Relaxed structures: amorphous Sb50As11Se39

A learned potential made each cell by melting and quenching, and DFT then relaxed it at 0 K.

A cell of the glass, with its volume free (As11Sb49Se38), relaxed in r2SCAN+rVV10:
98
Lattice="14.2909 0 0 0 14.2909 0 0 0 14.2909" pbc="T T T"
Se 2.28 5.494 0.066
Sb 11.973 3.143 0.251
Sb 2.159 9.003 0.35
Sb 9.471 13.772 0.324
Sb 12.505 7.183 0.514
Se 1.355 11.509 0.451
Se 0.175 2.217 0.804
Sb 4.78 3.355 0.782
Sb 8.503 6.087 0.837
Sb 9.953 9.919 0.99
Se 4.608 9.426 1.169
Se 7.064 2.261 1.334
Sb 2.892 14.076 1.404
Se 5.298 13.163 1.772
Se 8.562 11.894 2.03
Sb 0.654 5.724 2.095
Se 11.076 5.445 2.449
Se 8.337 8.26 2.439
As 12.099 9.215 2.459
As 12.356 12.947 2.551
Se 10.549 1.614 2.749
As 1.057 8.311 2.652
Se 3.501 2.026 2.765
Sb 0.307 11.54 3.004
Sb 4.761 5.477 3.338
Sb 6.011 0.955 3.414
Sb 13.03 1.034 3.513
Se 1.887 13.504 3.788
Sb 10.579 7.545 3.92
Se 2.338 4.828 4.046
As 8.039 4.802 3.997
Sb 8.701 13.926 4.431
Sb 4.68 11.309 4.518
Se 5.032 7.691 4.721
As 6.028 3.626 4.799
Sb 10.242 3.484 4.903
Sb 2.418 7.922 5.039
Sb 11.225 12.479 5.085
Se 9.12 10.078 5.25
Se 13.463 7.37 5.569
Se 4.905 13.64 5.784
Se 12.364 0.402 5.952
Se 8.983 1.585 6.19
Sb 0.264 11.474 6.16
Sb 8.026 6.124 6.379
Sb 6.779 10.456 6.464
Sb 13.454 3.384 6.633
Sb 2.944 10.322 6.628
As 7.214 13.107 6.622
Sb 1.992 2.566 6.808
Sb 2.73 5.381 7.155
As 14.245 5.863 7.27
Sb 5.845 4.398 7.406
Se 10.09 4.99 7.354
Sb 13.101 9.461 7.649
Sb 10.111 10.173 7.688
Se 10.081 12.722 7.815
Sb 0.77 13.817 7.799
Sb 6.575 1.612 8.061
Se 5.116 7.793 8.806
As 2.634 12.384 9.049
Sb 1.532 8.479 9.2
Sb 7.672 7.881 9.253
Sb 12.927 2.933 9.434
Se 6.15 12.715 9.554
Sb 1.498 2.469 9.685
Se 11.445 7.507 9.681
Sb 12.829 14.267 9.706
As 8.594 1.81 9.815
Se 2.321 4.99 9.787
Se 12.998 11.1 9.878
Se 4.652 1.867 9.966
Sb 13.912 6.392 9.994
Sb 8.48 13.462 10.552
Se 6.067 4.712 10.74
Se 8.166 10.002 10.653
Sb 1.314 10.848 10.89
Sb 4.166 13.738 10.896
Sb 3.779 7.634 11.043
As 7.685 6.324 11.394
Se 4.13 10.209 11.366
Sb 11.549 9.434 11.495
Sb 10.311 5.271 11.63
Se 0.329 14.065 11.626
Sb 6.989 2.482 11.865
Se 11.394 1.224 12.833
Se 12.956 4.828 12.784
Se 13.638 8.672 12.858
Sb 1.36 3.329 13.043
Se 7.391 13.761 12.968
Sb 7.508 9.926 13.207
Se 3.601 1.852 13.269
Se 9.036 3.664 13.309
Se 11.049 12.067 13.288
As 10.185 7.331 13.407
Sb 6.244 7.362 13.445
Sb 4.984 11.312 13.669
Sb 13.109 13.779 13.765

A cell of the glass, with its volume free (As11Sb51Se40), relaxed in r2SCAN+rVV10:
102
Lattice="14.4944 0 0 0 14.4944 0 0 0 14.4944" pbc="T T T"
Sb 6.989 1.793 0.003
Sb 0.075 0.373 0.273
Sb 9.632 4.552 0.32
Se 1.927 9.234 0.281
Sb 13.918 4.449 0.42
Se 5.469 4.442 0.487
Se 6.116 8.19 0.529
Sb 8.138 9.655 1.285
Sb 5.106 14.49 1.324
As 0.163 12.496 1.542
Sb 12.457 1.865 1.592
Se 9.594 7.359 1.578
Se 10.547 14.179 1.643
Sb 14.215 8.643 1.705
Sb 3.987 10.831 1.731
Sb 1.848 4.838 1.932
Se 3.804 2.089 2.223
Se 11.153 10.555 2.213
As 2.272 12.643 2.807
Se 8.248 2.15 3.026
Se 1.023 6.986 3.195
As 11.706 4.669 3.258
Sb 7.871 4.74 3.449
Se 4.372 8.825 3.441
Se 14.298 1.709 3.55
As 6.685 14.064 3.499
Sb 11.667 7.368 3.596
Se 5.429 11.965 3.876
Sb 6.827 9.735 4.063
Sb 11.349 12.232 4.147
Sb 3.01 1.166 4.478
Sb 4.144 5.296 4.454
Sb 13.932 4.139 4.737
Sb 10.223 1.651 4.76
Sb 1.315 11.124 4.816
Se 9.437 7.678 4.928
As 10.044 4.331 4.996
Se 8.91 12.077 5.141
Se 5.543 0.635 5.306
Se 6.397 4.616 5.589
Se 2.847 3.446 5.763
Se 0.067 13.185 5.819
Se 11.963 10.406 6.041
Se 12.83 6.826 6.052
Sb 3.372 7.304 6.481
Sb 12.969 2.129 6.625
Se 3.124 11.155 6.703
Sb 6.282 7.666 6.797
Sb 10.482 6.316 6.965
Se 9.34 1.093 7.146
Sb 10.157 11.726 7.461
Sb 2.903 13.633 7.571
As 8.165 3.076 7.85
Se 6.491 10.039 8.025
Sb 13.688 11.976 7.984
As 5.887 2.099 8.232
Sb 1.016 2.317 8.182
Se 12.018 3.988 8.208
Sb 0.251 9.16 8.306
Sb 0.364 5.125 8.396
Sb 6.87 14.105 8.448
Se 2.979 5.741 8.552
Sb 8.921 9.297 8.578
Se 12.17 0.183 9.088
Sb 6.245 5.757 9.052
Se 12.428 8.838 9.501
Se 1.19 13.043 9.523
Se 4.585 13.349 9.556
Sb 3.893 9.59 9.899
Se 8.575 6.027 10.096
Sb 14.281 0.821 10.342
Sb 8.762 2.917 10.494
Se 8.365 0.191 10.595
Sb 11.705 2.823 10.563
As 5.785 2.917 10.589
Se 1.393 9.168 10.657
Sb 3.093 3.025 10.881
Se 10.613 12.104 10.924
Sb 4.752 7.075 11.115
Sb 12.904 10.91 11.094
Se 11.583 5.488 11.165
Sb 14.17 6.01 11.19
Sb 9.147 9.952 11.431
Sb 6.87 11.806 11.868
Sb 5.608 0.706 12.147
As 2.417 5.292 12.133
As 0.386 3.794 12.509
Sb 4.523 10.278 12.637
Sb 7.188 7.611 12.688
Se 3.225 1.57 12.993
Sb 7.281 4.766 13.044
Se 12.958 13.705 13.096
Se 3.283 12.523 13.237
Se 12.547 9.819 13.443
Se 10.77 2.524 13.523
Sb 10.772 6.914 13.627
Sb 0.91 11.418 13.626
Sb 9.288 0.189 13.809
As 13.434 6.968 14.203
Se 7.45 12.347 14.342
Sb 3.556 6.154 14.435
Sb 11.135 12.077 14.42

A cell of the glass, with its volume free (As11Sb49Se38), relaxed in r2SCAN+rVV10:
98
Lattice="14.3478 0 0 0 14.3478 0 0 0 14.3478" pbc="T T T"
Sb 2.986 1.099 0.232
Sb 1.583 12.883 0.234
Se 8.778 10.662 0.392
As 10.23 7.013 0.747
Sb 11.669 2.108 0.928
Sb 8.055 5.52 1.059
Se 12.373 10.376 1.139
Se 1.434 2.975 1.234
Sb 3.651 9.078 1.247
Sb 6.405 2.061 1.278
Sb 5.733 12.738 1.698
Se 1.11 9.246 1.874
As 4.409 0.622 2.442
Se 8.588 1.182 2.436
Se 3.91 6.291 2.417
As 6.914 8.854 2.54
Sb 13.989 1.66 2.636
Se 10.988 4.132 2.584
Sb 9.558 8.66 2.754
Se 10.227 12.218 3.009
Sb 12.921 12.553 3.016
Se 1.664 12.719 3.256
Sb 14.309 5.816 3.407
Sb 8.667 3.478 3.68
Sb 6.263 6.512 3.701
Se 4.537 11.359 3.828
Sb 2.569 4.828 4.198
Se 9.557 6.548 4.473
Se 12.377 8.814 4.644
Sb 13.077 3.551 4.697
Sb 6.868 10.512 4.69
Sb 2.38 0.331 4.768
As 13.799 10.739 4.811
Se 6.541 0.093 4.996
Sb 1.891 8.639 5.161
Sb 9.838 13.617 5.151
Se 12.391 14.265 5.166
As 13.986 7.287 5.668
Se 9.476 2.54 5.985
Se 5.605 3.765 5.989
Sb 5.826 8.198 6.054
Se 2.882 6.418 6.244
Sb 4.517 13.307 6.162
Sb 8.709 7.858 6.539
Se 10.134 11.228 6.457
Se 0.717 3.306 6.655
As 0.767 13.554 6.737
Sb 7.078 1.794 6.934
Sb 12.77 11.984 6.973
Sb 3.179 10.076 7.431
Sb 11.32 5.424 7.931
Se 13.303 9.48 7.993
Sb 4.068 3.356 8.089
Sb 8.415 5.428 8.065
Se 4.328 0.74 8.232
Se 12.022 1.337 8.305
Sb 0.289 1.387 8.326
As 6.847 10.652 8.283
Se 1.984 12.256 8.426
Se 8.671 13.947 8.497
Sb 9.321 11.448 9.047
Sb 10.863 7.98 9.279
Sb 6.307 8.348 9.588
Se 2.438 8.765 9.56
Sb 14.217 5.57 9.725
Se 6.055 3.362 9.858
Sb 11.04 3.299 9.955
Sb 0.264 10.123 10.106
As 8.534 6.939 10.294
Sb 11.946 13.246 10.341
Sb 5.723 11.939 10.385
Sb 2.597 5.539 10.681
Se 2.278 2.949 10.849
Sb 8.249 0.495 10.95
As 13.225 7.797 10.876
As 13.433 3.383 11.114
Sb 0.007 0.192 11.602
Se 5.633 9.74 11.729
Se 7.944 12.373 11.686
Sb 4.568 2.204 11.844
Sb 6.337 5.607 11.939
Se 11.773 11.042 11.912
Se 1.951 12.842 11.89
Se 10.674 0.49 11.98
Se 10.537 5.197 12.342
Sb 8.406 3.835 13.055
Se 13.162 7.639 13.244
Se 3.001 8.158 13.177
Sb 9.082 8.581 13.219
Sb 2.333 5.644 13.538
Sb 12.733 4.303 13.584
As 4.733 4.229 13.656
Se 6.52 0.233 13.847
Sb 0.081 9.88 13.892
Se 13.467 14.161 14.009
Sb 6.523 7.573 14.085
Sb 10.94 12.136 14.12
Se 4.138 11.561 14.305

A cell of the glass, with its volume free (As11Sb51Se40), relaxed in r2SCAN+rVV10:
102
Lattice="14.5614 0 0 0 14.5614 0 0 0 14.5614" pbc="T T T"
As 13.834 2.791 0.088
Se 3.442 11.264 0.322
Se 8.701 0.46 0.375
Sb 10.04 9.214 0.369
Sb 12.799 0.384 0.568
Se 5.545 8.546 0.635
Sb 10.542 12.069 0.613
Se 2.897 0.666 0.718
Sb 6.473 13.784 0.74
Se 13.343 6.071 0.783
Se 10.012 4.065 0.892
Sb 6.328 6.045 0.866
Sb 1.665 13.105 1.463
As 8.113 11.95 1.932
Sb 12.378 3.954 2.067
Se 0.213 9.348 2.243
Sb 8.815 2.235 2.477
Sb 7.947 9.292 2.463
Sb 4.622 10.913 2.626
Se 12.189 12.235 2.618
Sb 1.493 2.465 2.784
Se 14.456 0.43 2.924
Sb 0.165 6.82 2.881
Sb 4.815 0.702 2.959
Sb 4.384 5.48 2.987
Sb 12.252 9.651 3.065
Se 10.981 1.066 3.243
Se 3.495 13.05 3.724
As 6.347 3.982 3.966
Sb 8.197 5.968 4.038
Se 12.332 6.771 3.962
Sb 3.051 8.94 4.281
Se 9.717 9.58 4.437
As 5.334 7.505 4.457
Sb 8.502 12.778 4.488
Se 9.956 4.159 4.618
Se 6.971 0.296 4.651
Se 14.557 3.725 4.702
Se 3.068 1.712 4.756
As 12.637 13.696 5.653
Sb 13.433 10.059 5.761
Sb 10.38 0.64 5.888
Se 6.812 11.304 5.859
Sb 2.038 4.745 5.963
Se 1.001 7.114 6.314
Sb 12.966 6.143 6.436
Sb 5.426 3.856 6.461
As 7.966 6.877 6.638
Sb 3.66 10.552 6.625
As 5.539 6.577 6.777
Sb 8.562 9.619 6.842
Se 11.838 11.791 6.889
Se 1.45 13.09 7.024
Se 11.774 2.535 7.284
Sb 10.052 4.775 7.307
Se 12.131 8.449 7.335
Sb 14.237 0.48 7.373
Sb 7.837 2.725 7.671
Se 1.288 3.67 8.243
Sb 1.205 10.695 8.154
Se 9.633 13.848 8.435
Sb 3.197 0.166 8.616
Sb 4.247 8.784 8.835
Sb 7.09 0.053 8.9
Se 4.735 12.626 9.071
Se 6.69 9.702 9.353
Sb 10.993 1.281 9.629
Sb 12.968 5.967 9.66
Sb 13.071 13.851 9.693
Sb 7.967 7.206 9.848
Sb 2.664 5.165 9.89
Se 4.827 2.03 10.046
Sb 7.141 4.001 10.148
As 0.8 7.127 10.108
Se 9.656 5.031 10.189
Se 10.207 8.668 10.239
Sb 3.065 10.969 10.395
Se 13.299 3.512 10.588
Sb 13.496 9.704 11.001
As 2.219 13.909 10.962
Sb 9.524 11.045 11.061
As 7.906 14.471 11.438
Sb 0.062 0.674 11.703
Se 3.619 7.593 12.044
Sb 12.219 7.335 12.112
Se 11.82 11.401 12.232
Sb 3.882 1.071 12.308
Sb 1.289 3.976 12.338
As 0.286 6.531 12.443
Sb 8.135 2.433 12.455
Se 7.513 7.069 12.45
Sb 5.766 13.341 12.491
Sb 5.869 9.082 12.614
Se 11.273 1.006 12.74
Sb 11.868 3.497 12.93
Se 0.66 10.182 12.92
Sb 4.922 5.027 13.127
Se 8.277 10.616 13.371
Se 14.416 13.439 13.673
Sb 1.878 8.119 13.929
Se 6.086 2.74 14.039
Se 2.757 4.539 14.454

A cell of the glass, with its volume free (As11Sb49Se38), relaxed in r2SCAN+rVV10:
98
Lattice="14.3593 0 0 0 14.3593 0 0 0 14.3593" pbc="T T T"
Sb 6.14 1.122 0.177
Se 10.132 0.598 0.324
Se 0.789 5.426 0.316
As 10.341 9.172 0.28
Se 0.94 1.68 0.895
Sb 3.935 9.902 0.955
Sb 8.554 2.507 1.051
As 2.6 12.25 1.094
Sb 6.207 5.255 1.361
Se 12.764 11.888 1.458
Sb 2.9 3.312 1.553
Se 1.099 9.042 1.608
Sb 6.594 13.109 1.812
Sb 8.772 6.204 2.338
Sb 12.08 0.649 2.381
Se 7.618 8.605 2.439
Se 4.688 1.941 2.696
Sb 11.614 9.819 2.663
Se 12.805 6.602 2.82
Sb 1.088 6.842 2.976
Se 4.646 6.368 3.135
Sb 9.168 11.346 3.09
Se 11.549 3.084 3.233
Sb 4.023 13.179 3.196
As 7.747 0.564 3.852
Se 4.246 10.627 3.925
Sb 1.481 10.507 4
Sb 10.158 13.831 4.121
Se 14.238 14.247 4.333
Sb 1.414 2.381 4.539
Sb 6.126 8.065 4.539
Sb 7.681 3.158 4.753
Se 12.956 10.776 5.037
Se 1.644 8.225 5.222
Sb 12.073 6.493 5.303
As 9.873 8.049 5.319
Sb 3.816 4.023 5.502
As 7.992 6.308 5.47
Sb 10.453 3.212 5.572
Sb 7.961 10.913 5.696
Se 14.009 3.799 5.797
Sb 6.753 13.559 5.953
Se 3.075 1.616 6.347
Se 1.881 11.851 6.536
Sb 13.866 12.917 6.538
Sb 10.791 0.574 6.72
Sb 13.246 8.73 6.737
Sb 6.734 2.454 7.391
Sb 10.228 11.334 7.42
Se 2.864 5.46 7.466
As 10.638 8.671 7.587
Sb 6.507 6.249 7.724
As 8.34 0.328 7.804
Sb 0.757 4.12 8.128
Se 3.894 8.742 8.246
Sb 2.938 13.727 8.513
Sb 11.124 5.434 8.574
Se 0.553 0.527 8.709
Se 13.669 6.262 8.742
Se 6.223 11.722 8.742
Se 7.944 4.303 8.85
Se 7.665 8.239 8.815
Se 11.715 2.886 8.954
Sb 1.534 9.875 8.994
Se 13.093 11.119 9.51
Sb 8.638 12.14 9.757
Sb 5.628 9.469 9.959
Se 2.424 11.922 10.362
Se 11.185 13.934 10.363
Se 4.41 0.655 10.467
Sb 13.786 13.312 10.618
Sb 11.403 8.676 10.817
Sb 10.282 1.936 10.933
Se 10.526 6.136 11.015
Se 1.77 6.413 11.2
Sb 2.459 2.335 11.311
Se 14.046 3.411 11.488
Sb 8.83 9.825 11.54
Sb 6.101 3.763 11.745
Se 5.721 6.351 11.655
Sb 1.144 8.933 11.775
Sb 5.176 12.725 12.077
Se 7.307 14.209 12.467
Se 3.455 9.65 12.628
Sb 13.412 5.616 12.691
Sb 12.323 2.018 13.032
Sb 1.37 0.338 13.092
Se 8.326 3.95 13.161
As 3.847 3.556 13.319
As 12.432 8.904 13.33
Sb 12.234 11.604 13.278
Sb 3.04 6.159 13.436
As 9.562 11.312 13.648
Sb 9.24 6.781 13.895
Sb 6.453 7.542 13.916
As 3.682 13.863 13.998
Se 11.735 4.207 14.259
Se 6.168 11.185 14.329

A cell of the glass, with its volume free (As11Sb51Se40), relaxed in r2SCAN+rVV10:
102
Lattice="14.5261 0 0 0 14.5261 0 0 0 14.5261" pbc="T T T"
Sb 2.595 8.774 0.241
Sb 6.815 9.845 0.388
Se 11.989 13.015 0.382
As 3.314 4.69 0.58
As 2.538 1.068 0.703
Sb 14.454 1.72 0.928
As 8.642 6.73 0.896
Se 4.088 12.107 0.944
Sb 0.735 5.443 1.098
Se 14.455 10.671 1.407
Se 5.924 1.104 1.638
Sb 8.309 3.247 1.707
Sb 7.392 12.201 2.047
Se 12.734 7.548 2.146
As 7.009 7.954 2.301
Sb 9.835 10.699 2.285
Sb 3.776 2.655 2.446
Sb 10.402 5.137 2.369
Sb 2.288 13.277 2.406
Se 2.212 7.534 2.556
Sb 11.576 14.235 2.668
Se 1.068 3.739 3.146
Sb 0.126 8.976 3.449
Sb 4.489 9.812 3.387
Se 13.955 0.036 3.817
As 8.91 8.624 3.774
Se 11.799 3.173 3.92
Se 6.494 4.811 3.892
As 11.416 11.907 3.995
Se 3.842 14.45 4.138
Se 2.268 10.964 4.274
Se 8.613 1.516 4.546
Se 6.199 11.443 4.493
Sb 13.439 5.124 4.789
Sb 8.897 5.741 4.784
Se 4.649 7.83 5.144
Sb 6.236 2.545 5.163
Sb 1.268 1.949 5.56
Sb 11.922 9.01 5.571
Sb 9.678 12.656 5.849
Sb 14.16 12.789 5.797
Sb 9.971 3.233 5.923
Sb 7.439 9.274 6.017
Se 3.199 3.601 6.25
Se 11.53 6.479 6.271
Se 0.877 7.347 6.276
Sb 3.479 13.085 6.361
As 13.796 3.337 6.736
Sb 3.024 9.154 6.723
Sb 11.891 13.978 7.235
Se 5.377 0.164 7.267
Sb 9.907 10.185 7.313
As 1.275 14.364 7.337
Se 7.226 3.405 7.447
Sb 5.922 5.711 7.752
Sb 13.735 8.665 7.827
Se 7.989 7.248 7.869
Se 5.17 10.575 8.069
As 0.945 10.747 8.355
Sb 7.054 13.041 8.368
As 3.016 4.175 8.559
Se 8.887 0.393 8.716
Sb 0.346 4.761 8.665
Se 3.237 7.594 8.867
Se 11.83 12.166 9.101
Sb 11.768 2.466 9.221
Se 10.65 4.864 9.52
Se 3.2 2.099 9.728
Sb 14.272 12.666 9.828
Sb 5.321 8.824 9.991
Sb 3.602 12.524 10.054
Se 14.147 2.78 10.241
Sb 5.771 2.305 10.312
Sb 6.158 5.171 10.621
Se 11.434 8.51 10.615
Sb 1.261 9.141 10.565
Se 8.041 10.523 10.822
Se 5.979 13.306 10.795
Sb 12.34 6.096 11.03
Sb 8.891 0.359 11.328
Sb 8.942 8.111 11.316
Se 11.331 1.3 11.532
Sb 3.543 5.868 11.622
Sb 3.601 10.28 11.857
Se 14.117 10.943 11.916
Se 2.378 14.063 11.864
Sb 9.509 12.148 12.34
Sb 9.363 3.843 12.753
Se 5.466 2.429 12.947
Sb 2.85 3.186 12.928
Se 11.129 5.737 13.326
Se 0.656 7.568 13.447
Sb 13.711 14.278 13.42
Sb 1.34 12.298 13.524
Se 14.443 3.629 13.72
Sb 9.469 8.905 14.032
Se 7.894 13.288 14.029
Sb 4.697 6.784 14.113
Sb 5.035 14.349 14.069
As 7.371 4.974 14.29
Se 9.992 2.083 14.519
Sb 13.072 8.972 14.521
